Relaxed point defects in In2O3 (Ia-3)

Each is one defect in a periodic cell, named by the atoms that it adds and removes. Nearby atoms may have rearranged, and its site needn't be the most stable one. Unless it was free, the lattice is the bulk crystal's, which may come from another functional.

Mg in place of one In atom (In31MgO48, charge -1), relaxed in r2SCAN:
80
Lattice="0 0 -10.1578 0 10.1578 0 10.1578 0 0" pbc="T T T"
In 7.638 7.299 -10.156
In 7.664 2.151 -10.142
O 3.667 1.344 -9.19
O 6.511 3.723 -9.195
O 1.43 6.424 -9.203
O 8.763 8.83 -9.235
O 9.234 1.392 -8.833
O 0.969 3.668 -8.816
O 6.053 6.501 -8.819
O 4.107 8.728 -8.827
O 1.325 9.235 -8.769
O 6.424 0.956 -8.729
O 3.735 4.106 -8.738
O 8.823 6.048 -8.731
In 5.084 2.532 -7.97
In 0.016 7.664 -8.009
In 8.005 10.14 -7.667
In 2.189 5.085 -7.628
In 7.28 5.074 -7.629
In 2.858 10.154 -7.642
In 10.153 2.519 -7.302
In 5.082 7.625 -7.284
O 1.343 0.97 -6.492
O 8.816 4.103 -6.504
O 3.738 6.048 -6.508
O 6.432 9.192 -6.514
O 4.105 1.421 -6.424
O 6.046 3.652 -6.422
O 0.964 6.512 -6.437
O 9.2 8.727 -6.427
O 8.728 1.333 -6.051
O 1.421 3.736 -6.053
O 6.504 6.418 -6.05
O 3.655 8.817 -6.057
In 5.078 0 -5.081
In 10.157 -0.001 -5.081
In 2.531 2.191 -5.074
In 7.624 2.876 -5.077
In 5.077 5.078 -5.082
In 10.156 5.079 -5.082
In 2.531 7.281 -5.086
In 7.624 7.966 -5.088
O 6.501 1.341 -4.106
O 3.651 3.739 -4.113
O 8.734 6.421 -4.11
O 1.428 8.824 -4.113
O 0.956 1.431 -3.735
O 9.191 3.645 -3.727
O 6.417 4.109 -3.655
O 1.34 6.054 -3.659
O 4.109 6.505 -3.741
O 6.05 8.735 -3.738
O 8.811 9.187 -3.67
O 3.722 0.964 -3.648
In 5.073 2.531 -2.879
In 0.003 7.639 -2.862
In 2.15 0.017 -2.495
In 7.298 0.004 -2.521
In 2.875 5.083 -2.535
In 7.966 5.072 -2.536
In 10.139 2.493 -2.154
In 5.071 7.625 -2.193
O 8.83 0.924 -1.395
O 1.333 4.109 -1.432
O 6.421 6.05 -1.425
O 3.733 9.201 -1.434
O 6.047 1.429 -1.336
O 4.102 3.656 -1.343
O 9.186 6.49 -1.347
O 0.924 8.764 -1.331
O 8.726 3.733 -0.96
O 3.645 6.433 -0.968
O 6.489 8.813 -0.973
O 1.391 1.326 -0.925
Mg 0.001 0.002 0
In 5.078 0 -0.002
In 2.517 2.858 -0.007
In 5.078 5.078 -0.003
In 10.156 5.079 -0.003
In 2.492 8.006 -0.021

Mg in place of one In atom (In31MgO48, charge +1), loosely relaxed in r2SCAN:
80
Lattice="0 0 -10.1578 0 10.1578 0 10.1578 0 0" pbc="T T T"
In 5.055 0.009 -10.149
In 7.63 7.286 -10.147
O 3.635 1.324 -9.172
O 6.494 3.732 -9.178
O 8.809 8.818 -9.179
O 1.411 6.575 -9.146
O 9.134 1.454 -8.852
O 0.974 3.708 -8.835
O 6.038 6.526 -8.82
O 3.999 8.749 -8.821
O 6.404 0.964 -8.726
O 3.732 4.124 -8.741
O 8.812 6.041 -8.73
O 1.167 9.641 -8.187
In 5.04 2.523 -7.952
In 10.104 7.589 -7.883
In 7.946 -0.001 -7.62
In 2.205 5.077 -7.62
In 7.255 5.077 -7.62
Mg 3.11 10.156 -7.621
In 10.104 2.567 -7.358
In 5.039 7.632 -7.288
O 1.163 0.518 -7.054
O 8.812 4.114 -6.51
O 3.733 6.03 -6.499
O 6.404 9.191 -6.514
O 4.001 1.407 -6.42
O 6.038 3.628 -6.419
O 0.974 6.446 -6.405
O 9.134 8.701 -6.39
O 8.809 1.338 -6.062
O 1.412 3.579 -6.095
O 6.495 6.422 -6.062
O 3.635 8.832 -6.07
In 7.629 2.868 -5.094
In 0.01 5.046 -5.072
In 5.106 5.091 -5.081
In 2.565 7.287 -5.082
In 7.591 7.939 -5.058
In 5.055 10.147 -5.092
In 10.133 10.093 -5.08
In 2.639 2.24 -5.027
O 6.511 1.331 -4.138
O 3.692 3.77 -4.097
O 8.749 6.409 -4.104
O 1.422 8.809 -4.068
O 1.008 1.404 -3.869
O 9.209 3.633 -3.752
O 6.45 4.11 -3.664
O 1.356 6.041 -3.659
O 4.129 6.51 -3.738
O 6.054 8.74 -3.738
O 3.765 0.984 -3.624
O 8.825 9.165 -3.623
In 5.125 2.551 -2.876
In 0.016 7.61 -2.855
In 2.22 -0.001 -2.541
In 2.9 5.077 -2.542
In 7.982 5.078 -2.541
In 7.272 10.156 -2.542
In 0.016 2.544 -2.228
In 5.126 7.604 -2.206
O 8.825 0.989 -1.46
O 3.765 9.17 -1.459
O 1.355 4.114 -1.423
O 6.451 6.045 -1.419
O 6.054 1.414 -1.345
O 4.128 3.645 -1.344
O 9.209 6.522 -1.331
O 1.007 8.75 -1.214
O 1.422 1.346 -1.014
O 8.748 3.746 -0.98
O 3.693 6.385 -0.987
O 6.511 8.824 -0.944
In 2.638 7.914 -0.057
In 10.133 0.063 -0.003
In 7.592 2.216 -0.026
In 2.564 2.868 0
In 0.008 5.107 -0.01
In 5.106 5.063 -0.002

Mg in place of one In atom (In31MgO48, atomic moments summing to 0.9 μB), loosely relaxed in r2SCAN:
80
Lattice="0 0 -10.1578 0 10.1578 0 10.1578 0 0" pbc="T T T"
In 7.656 2.161 -10.144
O 3.666 1.339 -9.193
O 6.514 3.727 -9.194
O 1.428 6.424 -9.201
O 8.769 8.836 -9.237
O 9.234 1.386 -8.839
O 0.967 3.664 -8.82
O 6.052 6.503 -8.82
O 4.099 8.726 -8.824
O 1.321 9.229 -8.771
O 6.427 0.959 -8.733
O 3.736 4.104 -8.739
O 8.821 6.058 -8.731
In 5.084 2.533 -7.967
In 0.016 7.653 -7.998
In 7.996 10.141 -7.658
In 2.193 5.082 -7.627
In 7.278 5.077 -7.624
In 2.862 10.155 -7.636
In 10.157 2.523 -7.299
In 5.079 7.621 -7.281
O 1.342 0.965 -6.495
O 8.817 4.105 -6.507
O 3.738 6.047 -6.507
O 6.43 9.19 -6.517
O 4.106 1.42 -6.425
O 6.048 3.652 -6.422
O 0.966 6.513 -6.433
O 9.197 8.729 -6.43
O 8.729 1.335 -6.061
O 1.421 3.735 -6.055
O 6.504 6.419 -6.051
O 3.655 8.816 -6.054
In 2.535 2.193 -5.077
In 7.622 2.878 -5.082
In 0 5.077 -5.081
In 5.079 5.077 -5.082
In 2.536 7.277 -5.082
In 7.623 7.963 -5.086
In 0 10.156 -5.082
In 5.08 10.157 -5.081
O 6.504 1.34 -4.109
O 3.654 3.737 -4.113
O 8.736 6.42 -4.109
O 1.43 8.82 -4.103
O 0.961 1.426 -3.734
O 9.191 3.641 -3.731
O 6.42 4.108 -3.656
O 1.341 6.05 -3.657
O 4.109 6.503 -3.74
O 6.052 8.736 -3.738
O 8.817 9.189 -3.669
O 3.727 0.965 -3.646
In 5.079 2.535 -2.882
In 0.001 7.632 -2.865
In 2.162 0.015 -2.505
In 7.298 0 -2.526
In 2.88 5.077 -2.539
In 7.965 5.073 -2.538
In 10.143 2.5 -2.165
In 5.075 7.622 -2.196
O 8.838 0.923 -1.39
O 1.336 4.097 -1.433
O 6.422 6.05 -1.424
O 3.732 9.196 -1.431
O 6.059 1.429 -1.339
O 4.106 3.653 -1.343
O 9.191 6.49 -1.344
O 0.926 8.766 -1.325
O 8.731 3.73 -0.964
O 3.644 6.429 -0.97
O 6.492 8.816 -0.969
O 1.388 1.319 -0.927
Mg 10.156 0.001 -0.005
In 2.524 2.86 -0.004
In 0 5.077 -0.003
In 5.079 5.077 -0.003
In 7.633 7.295 -0.002
In 2.502 7.993 -0.019
In 5.08 10.157 -0.003

Mg in place of one In atom (In31MgO48, charge +2, atomic moments summing to 0.9 μB), loosely relaxed in r2SCAN:
80
Lattice="0 0 -10.1578 0 10.1578 0 10.1578 0 0" pbc="T T T"
In 5.066 0.007 -10.154
In 10.131 0.061 -10.156
In 7.636 7.286 -10.15
O 3.64 1.322 -9.163
O 6.496 3.732 -9.174
O 8.806 8.817 -9.18
O 1.413 6.576 -9.142
O 9.13 1.456 -8.853
O 0.975 3.708 -8.836
O 6.034 6.52 -8.823
O 3.998 8.761 -8.817
O 6.4 0.965 -8.722
O 3.737 4.109 -8.734
O 8.811 6.042 -8.731
O 1.161 9.642 -8.187
In 5.05 2.524 -7.94
In 10.102 7.591 -7.883
Mg 3.095 -0.001 -7.621
In 7.957 -0.001 -7.62
In 2.203 5.077 -7.62
In 7.264 5.08 -7.618
In 10.102 2.564 -7.357
In 5.048 7.628 -7.299
O 1.159 0.516 -7.055
O 8.811 4.113 -6.508
O 3.737 6.043 -6.508
O 6.4 9.187 -6.52
O 3.999 1.395 -6.425
O 6.036 3.634 -6.418
O 0.975 6.446 -6.406
O 9.128 8.7 -6.387
O 8.806 1.338 -6.061
O 1.413 3.579 -6.098
O 6.492 6.423 -6.065
O 3.638 8.834 -6.079
In 7.636 2.868 -5.089
In 0.01 5.044 -5.074
In 5.102 5.096 -5.076
In 2.555 7.281 -5.084
In 7.597 7.934 -5.056
In 10.13 10.095 -5.084
In 5.068 10.151 -5.086
In 2.631 2.244 -5.021
O 6.514 1.332 -4.133
O 3.692 3.772 -4.096
O 8.753 6.41 -4.104
O 1.428 8.81 -4.077
O 1.007 1.401 -3.865
O 9.209 3.637 -3.748
O 6.449 4.11 -3.667
O 1.354 6.039 -3.658
O 4.122 6.516 -3.742
O 6.055 8.739 -3.74
O 3.768 0.982 -3.631
O 8.828 9.163 -3.621
In 5.123 2.553 -2.877
In 0.02 7.612 -2.855
In 2.222 0 -2.542
In 2.898 5.078 -2.542
In 7.98 5.079 -2.544
In 7.277 10.156 -2.542
In 0.016 2.541 -2.23
In 5.123 7.602 -2.206
O 8.826 0.992 -1.46
O 3.767 9.174 -1.451
O 1.353 4.113 -1.425
O 6.45 6.045 -1.416
O 6.055 1.414 -1.342
O 4.119 3.64 -1.341
O 9.211 6.518 -1.333
O 1.007 8.754 -1.219
O 1.424 1.345 -1.008
O 8.75 3.749 -0.976
O 3.692 6.384 -0.988
O 6.511 8.823 -0.947
In 2.63 7.91 -0.062
In 7.598 2.217 -0.024
In 2.554 2.87 0
In 0.011 5.112 -0.006
In 5.102 5.06 -0.008

Mg in place of one In atom (In31MgO48, charge +3), loosely relaxed in r2SCAN:
80
Lattice="0 0 -10.1578 0 10.1578 0 10.1578 0 0" pbc="T T T"
In 0.004 0.016 -10.153
In 2.564 7.989 -10.105
O 3.677 1.378 -9.247
O 6.509 3.74 -9.215
O 1.426 6.468 -9.166
O 8.738 8.83 -9.173
O 0.992 3.689 -8.85
O 6.085 6.489 -8.882
O 9.188 1.441 -8.828
O 4.113 8.781 -8.75
O 6.445 0.985 -8.73
O 3.75 4.157 -8.735
O 8.838 6.06 -8.735
O 1.366 9.306 -8.691
In 5.069 2.556 -7.985
Mg 3.006 0.076 -7.884
In 0.019 7.656 -7.946
In 7.276 5.086 -7.657
In 2.216 5.105 -7.631
In 7.963 10.155 -7.612
In 10.03 2.691 -7.39
In 5.151 7.597 -7.396
O 4.063 1.412 -6.5
O 8.781 4.145 -6.499
O 3.72 6.245 -6.507
O 6.315 9.191 -6.512
O 6.039 3.671 -6.442
O 0.945 6.439 -6.41
O 9.138 8.725 -6.393
O 8.917 1.343 -6.074
O 1.406 3.564 -6.128
O 6.497 6.43 -6.096
O 1.936 10.143 -6.142
O 3.036 9.189 -5.988
In 5.086 0.1 -5.117
In 2.619 2.185 -5.071
In 7.629 2.885 -5.104
In 10.147 5.039 -5.067
In 5.078 5.125 -5.099
In 7.568 7.935 -5.052
In 2.436 7.241 -5.029
In 10.113 10.052 -4.979
O 6.542 1.357 -4.152
O 3.662 3.775 -4.147
O 8.716 6.397 -4.099
O 1.374 8.732 -3.943
O 0.993 1.396 -3.829
O 4.073 6.542 -3.76
O 5.969 8.775 -3.783
O 9.185 3.622 -3.749
O 6.42 4.125 -3.692
O 3.768 0.984 -3.646
O 1.301 5.981 -3.639
O 8.762 9.129 -3.606
In 5.107 2.575 -2.894
In 10.128 7.573 -2.812
In 7.253 0.011 -2.544
In 2.888 5.09 -2.54
In 7.943 5.059 -2.54
In 2.222 10.152 -2.518
In 0.014 2.533 -2.225
In 5.063 7.639 -2.205
O 6.415 6.069 -1.459
O 8.829 0.971 -1.445
O 6.062 1.443 -1.363
O 4.114 3.676 -1.368
O 1.348 4.109 -1.434
O 3.742 9.199 -1.388
O 9.172 6.479 -1.327
O 0.971 8.719 -1.274
O 1.424 1.353 -1.017
O 8.757 3.739 -0.982
O 3.65 6.442 -0.966
O 6.499 8.828 -0.984
In 5.1 0.023 -0.003
In 7.623 2.205 -0.03
In 2.558 2.892 -0.028
In 0.021 5.104 -0.012
In 5.089 5.081 -0.042
In 7.637 7.298 -0.022
